Relaxed structures: GaN/In0.0625Al0.3125Ga0.625N on GaN(10−10)

Each layer is strained to the substrate's lattice, and an alloy is one quasirandom cell.

A superlattice of the two layers (Al10Ga52In2N64), relaxed in r2SCAN:
128
Lattice="10.362 0 0 0 6.364 0 0 0 22.013" pbc="T T T"
N 0.646 1.594 0.909
Ga 3.889 1.592 0.918
N 5.847 1.594 0.851
Ga 9.052 1.592 0.903
N 0.642 4.769 0.914
Ga 3.894 4.771 0.94
N 5.851 4.769 0.855
Ga 9.05 4.771 0.902
Ga 1.288 -0.001 1.825
N 3.245 0.003 1.833
Ga 6.472 0.001 1.799
N 8.423 0 1.827
Ga 1.288 3.182 1.832
N 3.244 3.178 1.837
Ga 6.473 3.18 1.806
N 8.423 3.181 1.83
N 5.836 3.181 3.65
N 5.836 6.363 3.646
Ga 3.883 0 3.664
N 0.651 3.182 3.668
Ga 3.883 3.181 3.665
Ga 9.062 3.182 3.666
N 0.652 6.362 3.665
Ga 9.062 6.363 3.664
Ga 1.288 1.59 4.584
N 3.241 1.59 4.569
Ga 6.475 1.59 4.575
N 8.425 1.59 4.587
Ga 1.29 4.772 4.587
N 3.244 4.772 4.578
Ga 6.473 4.772 4.577
N 8.425 4.772 4.588
N 0.648 1.591 6.42
Ga 3.885 1.59 6.394
N 5.838 1.591 6.419
Ga 9.06 1.591 6.428
N 0.653 4.771 6.427
Ga 3.88 4.771 6.413
N 5.834 4.771 6.422
Ga 9.062 4.772 6.427
Ga 1.29 0.003 7.339
N 3.243 0.011 7.306
Ga 1.29 3.178 7.346
N 3.244 3.168 7.31
Ga 6.472 6.363 7.344
N 8.422 6.362 7.35
Ga 6.472 3.181 7.351
N 8.423 3.183 7.354
Ga 3.88 0.011 9.133
Ga 3.88 3.168 9.14
N 0.646 0.014 9.173
Ga 9.062 0.004 9.187
N 0.648 3.167 9.186
N 5.84 3.186 9.205
Ga 9.063 3.177 9.193
N 5.838 6.358 9.192
N 3.178 4.773 9.931
Ga 1.295 1.585 10.116
N 3.257 1.588 10.102
Ga 6.465 1.585 10.131
N 8.416 1.59 10.111
Ga 1.244 4.778 10.093
Ga 6.528 4.777 10.111
N 8.479 4.774 10.148
Ga 9.067 1.583 11.945
In 3.895 4.785 11.902
N 5.855 1.548 11.998
N 0.653 1.552 11.959
Ga 3.877 1.58 11.959
N 0.621 4.815 11.965
N 6.009 4.813 11.986
Al 9.063 4.785 11.953
N 8.476 3.212 12.84
N 8.415 6.338 12.846
Al 1.248 0.009 12.873
Al 6.523 0.008 12.897
N 3.127 0.084 12.914
N 3.192 3.098 12.906
Ga 1.249 3.175 12.865
Ga 6.522 3.172 12.89
Ga 3.896 0.009 14.682
N 5.894 0.006 14.708
N 0.628 3.194 14.704
Ga 3.896 3.174 14.692
Ga 9.047 3.189 14.705
N 0.638 6.355 14.663
Ga 9.048 6.359 14.698
N 5.878 3.175 14.751
N 3.19 1.588 15.515
Ga 1.251 1.589 15.601
Al 6.518 1.589 15.608
N 8.417 1.59 15.638
Ga 1.295 4.777 15.609
N 3.264 4.776 15.615
Al 6.457 4.775 15.618
N 8.355 4.776 15.607
N 6.023 1.628 17.424
Al 9.051 1.603 17.434
N 0.645 4.739 17.447
N 5.868 4.735 17.432
Ga 9.056 4.768 17.426
N 0.613 1.631 17.464
In 3.904 1.603 17.477
Ga 3.883 4.765 17.468
N 8.475 0.032 18.326
N 8.412 3.156 18.327
Al 1.241 3.197 18.363
Al 6.521 3.192 18.353
N 3.122 3.289 18.444
N 3.187 6.261 18.444
Ga 1.242 6.354 18.364
Ga 6.522 6.353 18.357
N 0.636 3.184 20.15
Ga 9.041 0.003 20.19
Ga 3.894 3.205 20.211
N 5.883 3.184 20.158
Ga 9.041 3.18 20.176
Ga 3.895 6.343 20.229
N 0.628 6.363 20.206
N 5.871 6.362 20.215
Ga 1.288 1.599 21.086
N 3.248 1.596 21.098
Al 6.46 1.598 21.072
N 8.359 1.595 21.091
Ga 1.287 4.765 21.095
N 3.242 4.769 21.145
Al 6.463 4.766 21.076
N 8.361 4.77 21.085
